Relaxed structures from a DFT study of Ni(tmeda)Cl2 adsorbed on Al/Ni-terminated NiAl(110) precovered with 6.1 Cl per nm²

They can include metastable forms and reference structures, such as a clean host or a free molecule. Learned potentials proposed many of the starting structures, and made any amorphous part.

A slab (Al56C6Cl12H16N2Ni57), relaxed in rev-vdW-DF2 with the first 56 atoms held:
149
Lattice="14.112 0 0 -4.704 11.6418 0 0 0 27.5" pbc="T T F"
Ni 0 0 6
Ni 7.056 0 6
Al 4.704 0.832 6
Al 11.76 0.832 6
Ni 2.352 1.663 6
Ni 9.408 1.663 6
Al 0 2.495 6
Al 7.056 2.495 6
Ni 4.704 3.326 6
Ni 11.76 3.326 6
Al 2.352 4.158 6
Al 9.408 4.158 6
Ni 0 4.989 6
Ni 7.056 4.989 6
Al -2.352 5.821 6
Al 4.704 5.821 6
Ni 2.352 6.652 6
Ni 9.408 6.652 6
Al 0 7.484 6
Al 7.056 7.484 6
Ni -2.352 8.316 6
Ni 4.704 8.316 6
Al 2.352 9.147 6
Al 9.408 9.147 6
Ni 0 9.979 6
Ni 7.056 9.979 6
Al -2.352 10.81 6
Al 4.704 10.81 6
Ni 3.528 0 8.037
Ni 10.584 0 8.037
Al 1.176 0.832 8.037
Al 8.232 0.832 8.037
Ni 5.88 1.663 8.037
Ni 12.936 1.663 8.037
Al 3.528 2.495 8.037
Al 10.584 2.495 8.037
Ni 1.176 3.326 8.037
Ni 8.232 3.326 8.037
Al -1.176 4.158 8.037
Al 5.88 4.158 8.037
Ni 3.528 4.989 8.037
Ni 10.584 4.989 8.037
Al 1.176 5.821 8.037
Al 8.232 5.821 8.037
Ni -1.176 6.652 8.037
Ni 5.88 6.652 8.037
Al 3.528 7.484 8.037
Al 10.584 7.484 8.037
Ni 1.176 8.316 8.037
Ni 8.232 8.316 8.037
Al -1.176 9.147 8.037
Al 5.88 9.147 8.037
Ni -3.528 9.979 8.037
Ni 3.528 9.979 8.037
Al 1.176 10.81 8.037
Al 8.232 10.81 8.037
Al 4.746 0.811 10.047
Al -0.002 2.483 10.002
Al 7.07 2.462 10.029
Ni 11.771 3.306 10.039
Al 9.434 4.133 9.987
Al -0.002 7.445 10.014
Al 7.083 7.462 10.039
Al 2.382 9.117 10.032
Al 9.417 9.131 10.024
Al -2.333 10.804 10.038
Al 11.753 0.803 10.051
Ni 9.415 1.617 10.054
Ni 2.375 1.656 10.119
Ni 4.697 3.288 10.148
Al 2.368 4.119 10.06
Ni -0.002 4.967 10.129
Ni 7.078 4.981 10.073
Al -2.341 5.816 10.052
Al 4.725 5.781 10.06
Ni 2.386 6.625 10.113
Ni 9.446 6.636 10.095
Ni -2.364 8.295 10.089
Ni 4.718 8.275 10.136
Ni 0.006 9.944 10.095
Ni 7.086 9.954 10.133
Al 4.741 10.766 10.086
Ni -4.692 11.639 10.108
Ni 2.412 11.622 10.127
Ni 12.928 1.638 11.913
Ni 8.312 3.324 11.871
Ni 10.549 4.934 11.94
Ni 1.149 8.283 11.874
Ni 8.273 8.287 11.94
Ni -3.496 9.895 11.922
Ni 3.563 0.045 11.962
Ni 10.603 0.028 12.047
Ni 5.922 1.684 11.991
Ni 1.108 3.234 11.953
Ni 3.538 4.974 12.008
Ni -1.186 6.645 12.013
Ni 5.926 6.66 11.971
Ni 3.492 9.969 11.995
Al 1.218 0.784 12.13
Al 10.582 2.485 12.141
Al 5.948 4.131 12.114
Al -1.294 4.189 12.14
Al 1.239 5.738 12.093
Al -1.193 9.138 12.121
Al 1.183 10.773 12.097
Al 8.289 0.81 12.222
Al 3.555 2.447 12.243
Al 8.283 5.753 12.161
Al 3.582 7.416 12.192
Al 10.637 7.391 12.245
Al 5.934 9.1 12.159
Al 8.253 10.816 12.178
Cl -0.263 3.08 13.883
Cl 0.422 6.84 13.916
Cl 6.527 5.52 14.006
Cl -0.486 10.519 13.985
Cl -4.09 11.07 13.982
Cl 6.946 1.233 14.1
Cl 3.543 3.805 14.096
Cl 9.174 7.724 14.075
Cl 3.473 8.769 14.059
Cl 6.491 10.425 14.053
H 10.319 2.681 14.937
H -2.246 5.73 15.049
H 11.113 1.193 15.537
H 9.915 4.707 15.483
H 9.321 1.387 15.673
C 10.297 1.902 15.713
C -2.256 6.153 16.063
H 11.223 7.057 16.075
H -1.232 6.394 16.363
C 9.905 4.838 16.576
H 9.234 5.688 16.798
H 8.475 3.238 16.894
Cl 13.282 1.503 16.979
N 10.489 2.523 17.047
N 11.299 5.149 17.004
Ni 12.273 3.413 17.056
Cl 0.061 4.411 17.229
C 9.457 3.578 17.268
H 11.047 0.672 17.894
H 9.297 1.084 18.056
C 10.329 1.474 18.086
H 9.364 3.736 18.351
C 11.323 5.728 18.373
H 10.73 6.659 18.395
H -1.746 5.937 18.636
H 10.534 1.908 19.074
H 10.915 5.015 19.099

A slab (Al56C6Cl12H16N2Ni57), relaxed in rev-vdW-DF2 with the first 56 atoms held:
149
Lattice="14.112 0 0 -4.704 11.6418 0 0 0 27.5" pbc="T T F"
Ni 0 0 6
Ni 7.056 0 6
Al 4.704 0.832 6
Al 11.76 0.832 6
Ni 2.352 1.663 6
Ni 9.408 1.663 6
Al 0 2.495 6
Al 7.056 2.495 6
Ni 4.704 3.326 6
Ni 11.76 3.326 6
Al 2.352 4.158 6
Al 9.408 4.158 6
Ni 0 4.989 6
Ni 7.056 4.989 6
Al -2.352 5.821 6
Al 4.704 5.821 6
Ni 2.352 6.652 6
Ni 9.408 6.652 6
Al 0 7.484 6
Al 7.056 7.484 6
Ni -2.352 8.316 6
Ni 4.704 8.316 6
Al 2.352 9.147 6
Al 9.408 9.147 6
Ni 0 9.979 6
Ni 7.056 9.979 6
Al -2.352 10.81 6
Al 4.704 10.81 6
Ni 3.528 0 8.037
Ni 10.584 0 8.037
Al 1.176 0.832 8.037
Al 8.232 0.832 8.037
Ni 5.88 1.663 8.037
Ni 12.936 1.663 8.037
Al 3.528 2.495 8.037
Al 10.584 2.495 8.037
Ni 1.176 3.326 8.037
Ni 8.232 3.326 8.037
Al -1.176 4.158 8.037
Al 5.88 4.158 8.037
Ni 3.528 4.989 8.037
Ni 10.584 4.989 8.037
Al 1.176 5.821 8.037
Al 8.232 5.821 8.037
Ni -1.176 6.652 8.037
Ni 5.88 6.652 8.037
Al 3.528 7.484 8.037
Al 10.584 7.484 8.037
Ni 1.176 8.316 8.037
Ni 8.232 8.316 8.037
Al -1.176 9.147 8.037
Al 5.88 9.147 8.037
Ni -3.528 9.979 8.037
Ni 3.528 9.979 8.037
Al 1.176 10.81 8.037
Al 8.232 10.81 8.037
Al 4.731 0.803 9.986
Al 2.378 4.132 10.042
Al 9.402 4.116 10.026
Al -2.313 5.801 10.008
Al 4.714 5.8 10.025
Al 7.072 7.473 10.036
Al 2.345 9.115 10.044
Al 9.448 9.131 10.044
Al -2.335 10.783 10.029
Al 4.704 10.799 10.002
Ni 2.363 11.614 10.039
Al 11.773 0.799 10.066
Ni 9.413 1.641 10.147
Ni 2.375 1.659 10.077
Al 0.016 2.454 10.065
Al 7.075 2.487 10.057
Ni 4.745 3.306 10.096
Ni 11.79 3.305 10.108
Ni 0.014 4.945 10.14
Ni 7.041 4.966 10.087
Ni 2.384 6.621 10.129
Ni 9.408 6.624 10.079
Al 0.039 7.438 10.081
Ni -2.287 8.305 10.12
Ni 4.711 8.307 10.11
Ni 0.014 9.927 10.071
Ni 7.075 9.969 10.113
Ni 9.399 11.608 10.148
Ni 10.593 4.983 11.841
Ni 3.611 0.004 11.872
Ni 5.85 1.606 11.93
Ni 3.57 4.959 11.939
Ni 5.918 6.562 11.921
Ni 3.519 9.944 11.901
Ni 5.818 11.556 11.95
Ni 12.932 1.641 12.021
Ni 1.21 3.336 11.978
Ni 8.236 3.306 12.037
Ni -1.224 6.645 11.98
Ni 8.262 8.346 11.955
Ni 1.179 8.36 12.033
Ni -3.486 10.003 11.989
Al 1.244 0.805 12.108
Al 8.116 0.844 12.141
Al 10.638 2.452 12.136
Al 8.234 5.787 12.119
Al 10.588 7.463 12.075
Al 5.916 9.095 12.121
Al 3.582 2.432 12.174
Al -1.129 4.088 12.197
Al 1.229 5.774 12.162
Al 3.539 7.476 12.183
Al -1.122 9.129 12.236
Al 8.258 10.749 12.222
Al 1.171 10.808 12.174
Al 5.943 4.06 12.252
Cl 4.453 11.371 13.907
Cl 1.811 2.171 13.986
Cl 1.821 7.176 13.986
Cl 8.906 7.184 13.986
Cl 5.35 7.738 13.99
Cl 12.945 0.42 14.111
Cl 9.7 3.228 14.082
Cl 4.47 4.345 14.055
Cl -1.282 5.478 14.05
Cl -2.466 9.55 14.093
H 12.164 3.276 15.818
H 11.064 6.595 15.842
H -0.211 2.875 15.907
C 12.952 2.854 16.453
Cl 1.453 4.893 16.569
H 12.688 1.815 16.716
H 10.701 4.567 16.762
C 11.092 7.024 16.85
H -2.457 7.962 16.822
Cl 0.065 7.601 16.964
Ni -0.501 5.536 17.234
H 10.06 7.202 17.202
N -1.007 3.659 17.693
C 10.967 4.817 17.8
N -2.345 6.073 17.768
H 0.927 2.876 18.022
H 11.291 2.749 18.375
C 11.804 3.726 18.416
H 10.026 4.973 18.358
C -0.014 2.985 18.569
H -0.402 1.996 18.869
H -1.673 7.608 19.034
C -2.272 6.695 19.115
H 0.162 3.602 19.46
H 12.015 3.946 19.472
H 10.822 6.933 19.473
H -1.782 6.019 19.826

A slab (Al56Cl10Ni56), relaxed in rev-vdW-DF2 with the first 56 atoms held:
122
Lattice="14.112 0 0 -4.704 11.6418 0 0 0 27.5" pbc="T T F"
Ni 0 0 6
Ni 7.056 0 6
Al 4.704 0.832 6
Al 11.76 0.832 6
Ni 2.352 1.663 6
Ni 9.408 1.663 6
Al 0 2.495 6
Al 7.056 2.495 6
Ni 4.704 3.326 6
Ni 11.76 3.326 6
Al 2.352 4.158 6
Al 9.408 4.158 6
Ni 0 4.989 6
Ni 7.056 4.989 6
Al -2.352 5.821 6
Al 4.704 5.821 6
Ni 2.352 6.652 6
Ni 9.408 6.652 6
Al 0 7.484 6
Al 7.056 7.484 6
Ni -2.352 8.316 6
Ni 4.704 8.316 6
Al 2.352 9.147 6
Al 9.408 9.147 6
Ni 0 9.979 6
Ni 7.056 9.979 6
Al -2.352 10.81 6
Al 4.704 10.81 6
Ni 3.528 0 8.037
Ni 10.584 0 8.037
Al 1.176 0.832 8.037
Al 8.232 0.832 8.037
Ni 5.88 1.663 8.037
Ni 12.936 1.663 8.037
Al 3.528 2.495 8.037
Al 10.584 2.495 8.037
Ni 1.176 3.326 8.037
Ni 8.232 3.326 8.037
Al -1.176 4.158 8.037
Al 5.88 4.158 8.037
Ni 3.528 4.989 8.037
Ni 10.584 4.989 8.037
Al 1.176 5.821 8.037
Al 8.232 5.821 8.037
Ni -1.176 6.652 8.037
Ni 5.88 6.652 8.037
Al 3.528 7.484 8.037
Al 10.584 7.484 8.037
Ni 1.176 8.316 8.037
Ni 8.232 8.316 8.037
Al -1.176 9.147 8.037
Al 5.88 9.147 8.037
Ni -3.528 9.979 8.037
Ni 3.528 9.979 8.037
Al 1.176 10.81 8.037
Al 8.232 10.81 8.037
Al 4.727 0.768 10.007
Al 11.788 0.806 9.998
Al 7.062 2.442 9.999
Al 0.026 2.476 10.026
Al 2.36 4.108 10.033
Al 4.717 5.781 10.042
Al 9.454 9.117 10.033
Ni 0.044 9.917 10.049
Al -2.3 10.772 10.011
Ni 0.039 0 10.096
Ni 2.359 1.613 10.085
Ni 9.417 1.625 10.112
Ni 4.703 3.271 10.072
Ni 11.765 3.308 10.104
Al 9.413 4.13 10.05
Ni 0.029 4.967 10.115
Ni 7.07 4.96 10.104
Al -2.322 5.795 10.063
Ni 2.373 6.603 10.124
Al 0.031 7.451 10.074
Al 7.098 7.455 10.061
Ni -2.322 8.279 10.107
Ni 4.737 8.276 10.146
Al 2.386 9.097 10.077
Ni 7.094 9.963 10.146
Al 4.743 10.758 10.056
Ni 2.401 11.584 10.089
Ni 9.449 6.637 10.158
Ni 10.623 0.069 11.93
Ni 5.865 1.567 11.886
Ni 12.943 1.674 11.896
Ni 8.123 3.277 11.921
Ni 3.494 4.92 11.942
Ni -3.419 10.005 11.924
Ni -1.121 11.587 11.94
Ni 1.201 3.263 11.955
Ni 10.563 5.011 11.985
Ni 5.866 6.629 11.966
Ni -1.166 6.676 12.016
Ni 1.18 8.305 12.023
Ni 8.286 8.362 11.985
Ni 3.54 9.985 12.012
Al 10.578 2.504 12.111
Al -1.153 4.123 12.12
Al 5.845 4.114 12.096
Al 8.239 5.758 12.146
Al 8.346 10.768 12.123
Al 1.284 0.74 12.241
Al 8.266 0.754 12.158
Al 3.588 2.372 12.153
Al 1.202 5.755 12.182
Al 3.566 7.399 12.16
Al 10.657 7.456 12.223
Al 5.946 9.089 12.176
Al -1.13 9.153 12.198
Al 1.173 10.769 12.164
Cl 12.176 0.322 13.877
Cl 7.724 2.05 13.972
Cl 10.734 3.773 14.023
Cl 4.236 3.873 13.969
Cl -0.514 5.505 13.99
Cl 6.871 5.964 14.013
Cl 2.168 7.461 14.038
Cl 1.184 2.146 14.076
Cl 9.485 8.167 14.059
Cl 4.778 9.644 14.057
